Relaxed structures: P63/m LaBr3(10-11) on Pm-3m BaSnO3(100)

1 cell of LaBr3(10-11) on 4 of BaSnO3(100), with [1-210] along [010]; the film is strained by +3.4% and +0.0% in the plane and −1.0% along its normal. The learned potential PET-MAD placed the film on the substrate, for up to three pairs of terminations. DFT then relaxed up to 6 Å on each side of the interface, with the rest of the substrate held and the rest of the film rigid, and the same atoms of each slab alone.

The interface (20 Ba, 30 Br, 10 La, 60 O and 20 Sn atoms), relaxed in r2SCAN+rVV10:
140
Lattice="-8.2465 0 0 -4.1233 -8.2465 0 0 0 53.76" pbc="T T F"
O -10.311 -6.186 7.313
O -6.188 -6.186 7.313
O -6.188 -2.063 7.313
O -2.065 -2.063 7.313
Ba -8.245 -4.125 7.437
Ba -4.122 -4.125 7.437
Ba -8.245 -0.001 7.437
Ba -4.122 -0.001 7.437
Sn -10.309 -6.187 9.352
O -8.246 -6.187 9.373
Sn -6.186 -6.187 9.352
O -4.123 -6.187 9.373
O -10.308 -4.125 9.374
O -6.184 -4.125 9.374
O -8.246 -2.063 9.373
Sn -6.186 -2.064 9.352
O -4.123 -2.063 9.373
Sn -2.063 -2.064 9.352
O -6.184 -0.002 9.374
O -2.061 -0.002 9.374
O -10.309 -6.184 11.423
O -6.186 -6.184 11.423
O -6.186 -2.061 11.423
O -2.063 -2.061 11.423
Ba -8.249 -4.126 11.452
Ba -4.126 -4.126 11.452
Ba -4.126 -0.003 11.452
Ba -0.003 -0.003 11.452
Sn -10.308 -6.185 13.486
O -8.246 -6.185 13.486
Sn -6.185 -6.185 13.486
O -4.123 -6.185 13.486
O -6.185 -4.123 13.486
O -2.062 -4.123 13.486
O -8.246 -2.062 13.486
Sn -6.185 -2.062 13.486
O -4.123 -2.062 13.486
Sn -2.062 -2.062 13.486
O -6.185 0 13.486
O -2.062 0 13.486
O -10.308 -6.185 15.548
O -6.185 -6.185 15.548
Ba -8.247 -4.123 15.548
Ba -4.123 -4.123 15.548
O -6.185 -2.062 15.548
O -2.062 -2.062 15.548
Ba -4.123 0 15.548
Ba 0 0 15.548
Sn -10.308 -6.185 17.609
O -8.246 -6.185 17.609
Sn -6.185 -6.185 17.609
O -4.123 -6.185 17.609
O -6.185 -4.123 17.609
O -2.062 -4.123 17.609
O -8.246 -2.062 17.609
Sn -6.185 -2.062 17.609
O -4.123 -2.062 17.609
Sn -2.062 -2.062 17.609
O -6.185 0 17.609
O -2.062 0 17.609
O -10.308 -6.185 19.671
O -6.185 -6.185 19.671
Ba -8.247 -4.123 19.671
Ba -4.123 -4.123 19.671
O -6.185 -2.062 19.671
O -2.062 -2.062 19.671
Ba -4.123 0 19.671
Ba 0 0 19.671
O -6.178 -8.232 21.703
Sn -10.311 -6.197 21.743
O -8.252 -6.191 21.728
Sn -6.183 -6.179 21.718
O -4.118 -6.166 21.717
O -6.194 -4.114 21.738
O -8.242 -2.068 21.738
Sn -6.181 -2.054 21.732
O -4.129 -2.073 21.677
Sn -2.066 -2.055 21.722
O -6.191 -0.002 21.707
O -10.302 -4.136 21.784
O -2.144 -1.96 23.742
O -6.167 -6.165 23.77
Ba -8.243 -4.118 23.767
Ba -4.133 -4.088 23.791
O -6.096 -1.979 23.83
Ba -4.102 -0.016 23.793
Ba -0.02 -0.008 23.78
O -10.329 -6.348 23.856
O -8.229 -2.079 25.467
O -2.085 -4.016 25.555
O -8.301 -6.29 25.741
O -6.164 -8.222 25.791
O -4.071 -6.294 25.821
Sn -6.19 -6.236 25.788
O -4.139 -2.046 25.778
Sn -2.05 -2.012 25.801
Sn -10.309 -5.939 25.876
O -6.187 -4.24 25.902
Sn -6.202 -2.235 25.888
O -6.453 -0.859 27.286
Br -9.374 -2.397 28.314
Br -10.181 -5.867 28.498
La -6.941 -0.502 29.319
Br -3.938 -0.661 29.452
Br -6.279 -3.376 30.214
La -3.152 -3.35 30.375
Br -4.303 -6.199 31.015
Br -1.076 -1.438 31.58
Br -9.222 -4.993 31.846
Br -5.975 -0.262 32.365
Br -4.006 -3.144 33.202
La -7.261 -2.898 33.236
La -3.119 -6.043 33.888
Br -6.36 -5.757 34.051
Br -0.246 -0.467 34.823
Br -9.398 -3.952 35.249
Br -9.23 -7.484 35.61
Br -6.011 -2.723 36.035
Br -4.018 -5.676 36.811
La -7.262 -5.393 36.972
La -7.242 -0.266 37.63
Br -6.36 -8.227 37.794
Br -8.493 -2.937 38.566
Br -9.398 -6.422 38.991
Br -5.106 -1.708 39.352
Br -6.011 -5.193 39.778
Br -12.264 -8.146 40.554
La -7.262 -7.863 40.714
La -7.237 -2.708 41.36
Br -2.255 -2.449 41.543
Br -8.567 -5.378 42.264
Br -5.231 -0.629 42.805
Br -5.069 -4.195 43.012
Br -5.963 -7.646 43.463
Br -8.143 -2.314 44.254
La -3.157 -2.206 44.497
La -7.276 -5.275 44.958
Br -10.116 -4.71 45.79
Br -7.74 -8.06 46.351
Br -5.31 -3.551 46.439

The strained slab of P63/m LaBr3(10-11) alone (30 Br and 10 La atoms), relaxed in r2SCAN+rVV10:
40
Lattice="-8.2465 0 0 -4.1233 -8.2465 0 0 0 32" pbc="T T F"
Br -9.187 -2.063 6.889
Br -10.848 -5.819 6.995
Br -4.38 -0.868 7.611
La -7.245 -0.349 8.342
La -3.105 -3.42 8.811
Br -6.376 -3.317 9.047
Br -4.44 -6.226 9.852
Br -1.2 -1.415 10.307
Br -9.276 -4.986 10.502
Br -5.954 -0.234 11.041
Br -4.006 -3.153 11.762
La -7.277 -2.903 11.935
La -3.129 -5.99 12.592
Br -6.37 -5.704 12.756
Br -0.256 -0.413 13.528
Br -9.408 -3.898 13.953
Br -9.239 -7.431 14.315
Br -6.021 -2.67 14.74
Br -4.028 -5.623 15.516
La -7.272 -5.339 15.676
La -7.252 -0.213 16.335
Br -6.37 -8.174 16.498
Br -8.503 -2.884 17.27
Br -9.408 -6.369 17.696
Br -5.116 -1.654 18.057
Br -6.021 -5.14 18.483
Br -12.274 -8.093 19.259
La -7.272 -7.809 19.419
La -7.247 -2.655 20.064
Br -2.264 -2.396 20.248
Br -8.577 -5.324 20.969
Br -5.241 -0.576 21.51
Br -5.078 -4.142 21.717
Br -5.973 -7.593 22.167
Br -8.152 -2.261 22.958
La -3.166 -2.153 23.202
La -7.286 -5.222 23.662
Br -10.126 -4.657 24.495
Br -7.75 -8.007 25.056
Br -5.319 -3.498 25.144

The interface (20 Ba, 30 Br, 10 La, 60 O and 20 Sn atoms), relaxed in r2SCAN+rVV10:
140
Lattice="-8.2465 0 0 -4.1233 -8.2465 0 0 0 53.76" pbc="T T F"
O -8.248 -6.188 7.05
O -4.124 -6.188 7.05
O -10.306 -4.125 7.05
O -6.182 -4.125 7.05
O -8.248 -2.064 7.05
O -4.124 -2.064 7.05
O -6.182 -0.002 7.05
O -2.059 -0.002 7.05
Sn -10.31 -6.186 7.068
Sn -6.187 -6.186 7.068
Sn -6.187 -2.063 7.068
Sn -2.063 -2.063 7.068
Ba -8.248 -4.127 9.041
Ba -4.125 -4.127 9.041
Ba -4.125 -0.003 9.041
Ba -0.002 -0.003 9.041
O -10.308 -6.186 9.095
O -6.185 -6.186 9.095
O -6.185 -2.063 9.095
O -2.062 -2.063 9.095
Sn -10.307 -6.187 11.156
O -8.246 -6.185 11.15
Sn -6.184 -6.187 11.156
O -4.122 -6.185 11.15
O -10.306 -4.125 11.151
O -6.183 -4.125 11.151
O -8.246 -2.062 11.15
Sn -6.184 -2.063 11.156
O -4.122 -2.062 11.15
Sn -2.061 -2.063 11.156
O -6.183 -0.002 11.151
O -2.059 -0.002 11.151
O -10.308 -6.185 13.211
O -6.185 -6.185 13.211
Ba -8.247 -4.123 13.211
Ba -4.123 -4.123 13.211
O -6.185 -2.062 13.211
O -2.062 -2.062 13.211
Ba -4.123 0 13.211
Ba 0 0 13.211
Sn -10.308 -6.185 15.273
O -8.246 -6.185 15.273
Sn -6.185 -6.185 15.273
O -4.123 -6.185 15.273
O -6.185 -4.123 15.273
O -2.062 -4.123 15.273
O -8.246 -2.062 15.273
Sn -6.185 -2.062 15.273
O -4.123 -2.062 15.273
Sn -2.062 -2.062 15.273
O -6.185 0 15.273
O -2.062 0 15.273
O -10.308 -6.185 17.334
O -6.185 -6.185 17.334
Ba -8.247 -4.123 17.334
Ba -4.123 -4.123 17.334
O -6.185 -2.062 17.334
O -2.062 -2.062 17.334
Ba -4.123 0 17.334
Ba 0 0 17.334
Sn -10.308 -6.185 19.396
O -8.246 -6.185 19.396
Sn -6.185 -6.185 19.396
O -4.123 -6.185 19.396
O -6.185 -4.123 19.396
O -2.062 -4.123 19.396
O -8.246 -2.062 19.396
Sn -6.185 -2.062 19.396
O -4.123 -2.062 19.396
Sn -2.062 -2.062 19.396
O -6.185 0 19.396
O -2.062 0 19.396
Ba -8.25 -4.121 21.438
Ba -4.121 -4.121 21.429
Ba -4.122 -0.003 21.436
Ba -0.003 -0.001 21.44
O -10.315 -6.18 21.453
O -6.179 -6.2 21.456
O -6.194 -2.058 21.455
O -2.055 -2.054 21.461
O -10.314 -8.244 23.491
Sn -10.304 -6.186 23.529
O -8.246 -6.194 23.483
Sn -6.19 -6.187 23.531
O -4.125 -6.189 23.506
O -10.301 -4.122 23.495
O -6.191 -4.117 23.478
O -8.255 -2.057 23.535
Sn -6.188 -2.053 23.531
O -4.118 -2.049 23.492
O -2.056 -0.007 23.548
Sn -2.061 -2.063 23.553
Ba -4.139 -4.123 25.366
Ba -12.353 -8.23 25.478
Ba -8.256 -8.236 25.452
Ba -8.227 -4.125 25.451
O -10.287 -6.2 25.563
O -6.212 -6.157 25.564
O -2.086 -2.102 25.623
O -6.174 -2.047 25.56
Br -6.121 -8.158 28.515
Br -4.455 -4.61 28.575
Br -7.888 -3.208 29.026
La -2.5 -2.678 29.771
La -6.667 -5.756 30.361
Br -9.868 -5.637 30.549
Br -3.841 -0.31 31.342
Br -4.728 -3.706 31.828
Br -4.548 -7.294 32.002
Br -9.472 -2.539 32.491
Br -7.532 -5.454 33.292
La -10.808 -5.194 33.428
La -2.529 -0.042 34.081
Br -9.893 -8.003 34.245
Br -3.78 -2.712 35.017
Br -4.685 -6.197 35.443
Br -8.64 -1.483 35.804
Br -9.545 -4.969 36.229
Br -7.551 -7.922 37.005
La -10.795 -7.638 37.166
La -2.529 -2.512 37.824
Br -5.77 -2.226 37.987
Br -3.78 -5.182 38.759
Br -0.561 -0.421 39.185
Br -8.64 -3.953 39.546
Br -9.545 -7.439 39.972
Br -3.428 -2.145 40.748
La -6.672 -1.862 40.908
La -2.524 -4.954 41.553
Br -5.788 -4.695 41.737
Br -3.854 -7.623 42.458
Br -8.764 -2.875 42.999
Br -8.602 -6.441 43.206
Br -5.373 -1.645 43.657
Br -3.429 -4.56 44.447
La -6.69 -4.452 44.691
La -10.81 -7.521 45.151
Br -5.403 -6.955 45.984
Br -7.15 -2.059 46.545
Br -8.843 -5.797 46.633
